Relaxed structures: Fm-3m LiF(100) on Fd-3m C(100)

4 cells of LiF(100) on 5 of C(100), with [01-1] along [01-3]; the film is strained by +0.3% and +0.3% in the plane and +0.0% along its normal. The learned potential PET-MAD placed the film on the substrate, for up to three pairs of terminations. DFT then relaxed up to 6 Å on each side of the interface, with the rest of the substrate held and the rest of the film rigid, and the same atoms of each slab alone.

The interface (80 C, 36 F, 10 H and 36 Li atoms), relaxed in r2SCAN+rVV10:
162
Lattice="2.5165 5.0329 0 -5.0329 2.5165 0 0 0 46.08" pbc="T T F"
H -0.246 1.26 6.669
H -2.762 3.776 6.669
H -0.246 3.776 6.669
H -2.762 6.292 6.669
H -0.246 6.293 6.669
H -1.362 1.256 7.434
H -3.878 3.772 7.434
H -1.362 3.772 7.434
H 1.154 3.772 7.434
H -1.362 6.288 7.434
C -2.368 1.259 7.686
C 0.148 1.259 7.686
C -2.368 3.776 7.686
C 0.148 3.776 7.686
C -2.368 6.292 7.686
C -2.522 2.517 8.521
C -0.005 2.517 8.521
C -2.522 5.034 8.521
C -0.005 5.033 8.521
C 2.511 5.034 8.521
C -3.776 2.517 9.42
C -1.26 2.517 9.42
C 1.256 2.517 9.42
C -1.26 5.033 9.42
C 1.256 5.033 9.42
C -1.258 1.258 10.303
C -3.774 3.774 10.303
C -1.258 3.775 10.303
C 1.259 3.775 10.303
C -1.258 6.291 10.303
C -2.517 1.258 11.191
C 0 1.258 11.191
C -2.517 3.774 11.191
C 0 3.774 11.191
C -2.517 6.291 11.191
C 0 0 12.077
C -2.517 2.517 12.077
C 0 2.517 12.077
C -2.517 5.033 12.077
C 0 5.033 12.077
C -3.775 2.517 12.967
C -1.258 2.517 12.967
C 1.258 2.517 12.967
C -1.258 5.033 12.967
C 1.258 5.033 12.967
C -1.258 1.258 13.856
C -3.775 3.775 13.856
C -1.258 3.775 13.856
C 1.258 3.775 13.856
C -1.258 6.291 13.856
C -2.516 1.258 14.746
C 0 1.258 14.746
C -2.517 3.775 14.746
C 0 3.775 14.746
C -2.517 6.291 14.746
C 0 0 15.636
C -2.517 2.517 15.636
C 0 2.517 15.636
C -2.517 5.033 15.636
C 0 5.033 15.636
C -3.775 2.517 16.526
C -1.258 2.517 16.526
C 1.258 2.517 16.526
C -1.258 5.033 16.526
C 1.258 5.033 16.526
C -1.263 1.27 17.425
C -3.771 3.772 17.404
C -1.256 3.774 17.421
C 1.257 3.777 17.402
C -1.251 6.28 17.423
C 0.006 1.282 18.272
C -2.519 3.731 18.309
C 0.005 3.812 18.315
C -2.521 6.26 18.266
C -2.516 1.262 18.372
C -2.512 7.545 19.074
C 0.031 2.603 19.174
C -2.528 4.939 19.163
C -2.529 2.502 19.294
C 0.026 5.047 19.279
C -3.869 2.507 20.116
C -3.762 5.032 20.109
C 1.361 5.04 20.107
C -1.22 2.566 20.187
C -1.327 4.987 20.153
C -0.673 1.275 20.785
C -4.324 3.785 20.792
C 1.813 3.762 20.788
C -1.841 6.268 20.789
C -1.055 3.801 20.974
Li -0.564 4.189 23.317
F -2.491 3.596 23.414
F -1.175 6.128 23.448
F 0.071 2.344 23.547
F 1.331 4.876 23.476
Li -1.817 1.711 23.578
Li -4.35 2.989 23.567
Li -3.086 5.505 23.553
F -1.827 1.719 25.489
Li 0.066 2.363 25.483
F -4.33 2.966 25.487
Li -2.435 3.609 25.477
F -0.57 4.234 25.476
Li 1.307 4.854 25.471
F -3.066 5.49 25.48
Li -1.182 6.099 25.471
Li -1.817 1.712 27.47
F 0.073 2.342 27.464
Li -4.331 2.968 27.462
F -2.445 3.6 27.466
Li -0.559 4.23 27.465
F 1.328 4.857 27.462
Li -3.071 5.487 27.47
F -1.186 6.114 27.468
F -1.812 1.71 29.451
Li 0.075 2.339 29.451
F -4.329 2.968 29.451
Li -2.441 3.597 29.451
F -0.554 4.226 29.451
Li 1.333 4.855 29.451
F -3.071 5.484 29.451
Li -1.183 6.113 29.451
Li -1.812 1.71 31.435
F 0.075 2.339 31.435
Li -4.329 2.968 31.435
F -2.441 3.597 31.435
Li -0.554 4.226 31.435
F 1.333 4.855 31.435
Li -3.071 5.484 31.435
F -1.183 6.113 31.435
F -1.812 1.71 33.419
Li 0.075 2.339 33.419
F -4.329 2.968 33.419
Li -2.441 3.597 33.419
F -0.554 4.226 33.419
Li 1.333 4.855 33.419
F -3.071 5.484 33.419
Li -1.183 6.113 33.419
Li -1.812 1.71 35.403
F 0.075 2.339 35.403
Li -4.329 2.968 35.403
F -2.441 3.597 35.403
Li -0.554 4.226 35.403
F 1.333 4.855 35.403
Li -3.071 5.484 35.403
F -1.183 6.113 35.403
F -1.81 1.71 37.388
Li 0.08 2.341 37.399
F -4.326 2.968 37.388
Li -2.437 3.599 37.399
F -0.552 4.226 37.388
Li 1.338 4.857 37.399
F -3.068 5.484 37.388
Li -1.178 6.115 37.399
Li -1.81 1.709 39.329
Li -4.327 2.968 39.329
Li -0.552 4.226 39.329
Li -3.069 5.484 39.329
F 0.079 2.34 39.41
F -2.437 3.598 39.41
F 1.337 4.856 39.41
F -1.179 6.114 39.41

The strained slab of Fm-3m LiF(100) alone (36 F and 36 Li atoms), relaxed in r2SCAN+rVV10:
72
Lattice="2.5165 5.0329 0 -5.0329 2.5165 0 0 0 30.24" pbc="T T F"
Li -1.77 1.675 7.218
F 0.118 2.305 7.159
Li -4.286 2.934 7.218
F -2.398 3.563 7.158
Li -0.512 4.191 7.219
F 1.376 4.821 7.159
Li -3.027 5.449 7.217
F -1.14 6.079 7.159
F -1.77 1.676 9.167
Li 0.117 2.304 9.154
F -4.286 2.934 9.167
Li -2.4 3.562 9.156
F -0.511 4.192 9.167
Li 1.374 4.82 9.155
F -3.028 5.45 9.167
Li -1.143 6.079 9.154
Li -1.772 1.676 11.151
F 0.117 2.305 11.151
Li -4.288 2.933 11.151
F -2.4 3.563 11.151
Li -0.513 4.192 11.151
F 1.375 4.821 11.151
Li -3.03 5.45 11.151
F -1.141 6.079 11.151
F -1.771 1.676 13.138
Li 0.116 2.305 13.138
F -4.288 2.934 13.138
Li -2.401 3.563 13.138
F -0.513 4.192 13.138
Li 1.374 4.822 13.138
F -3.03 5.451 13.138
Li -1.142 6.08 13.138
Li -1.771 1.676 15.122
F 0.116 2.305 15.122
Li -4.288 2.934 15.122
F -2.401 3.563 15.122
Li -0.513 4.192 15.122
F 1.374 4.822 15.122
Li -3.03 5.451 15.122
F -1.142 6.08 15.122
F -1.771 1.676 17.105
Li 0.116 2.305 17.105
F -4.288 2.934 17.105
Li -2.401 3.563 17.105
F -0.513 4.192 17.105
Li 1.374 4.822 17.105
F -3.03 5.451 17.105
Li -1.142 6.08 17.105
Li -1.771 1.676 19.089
F 0.116 2.305 19.089
Li -4.288 2.934 19.089
F -2.401 3.563 19.089
Li -0.513 4.192 19.089
F 1.374 4.822 19.089
Li -3.03 5.451 19.089
F -1.142 6.08 19.089
F -1.769 1.676 21.074
Li 0.121 2.307 21.086
F -4.286 2.934 21.074
Li -2.396 3.565 21.086
F -0.511 4.193 21.074
Li 1.379 4.823 21.086
F -3.027 5.451 21.074
Li -1.138 6.082 21.086
Li -1.77 1.676 23.016
Li -4.286 2.934 23.016
Li -0.511 4.192 23.016
Li -3.028 5.45 23.016
F 0.12 2.306 23.097
F -2.397 3.564 23.097
F 1.378 4.822 23.097
F -1.138 6.081 23.097
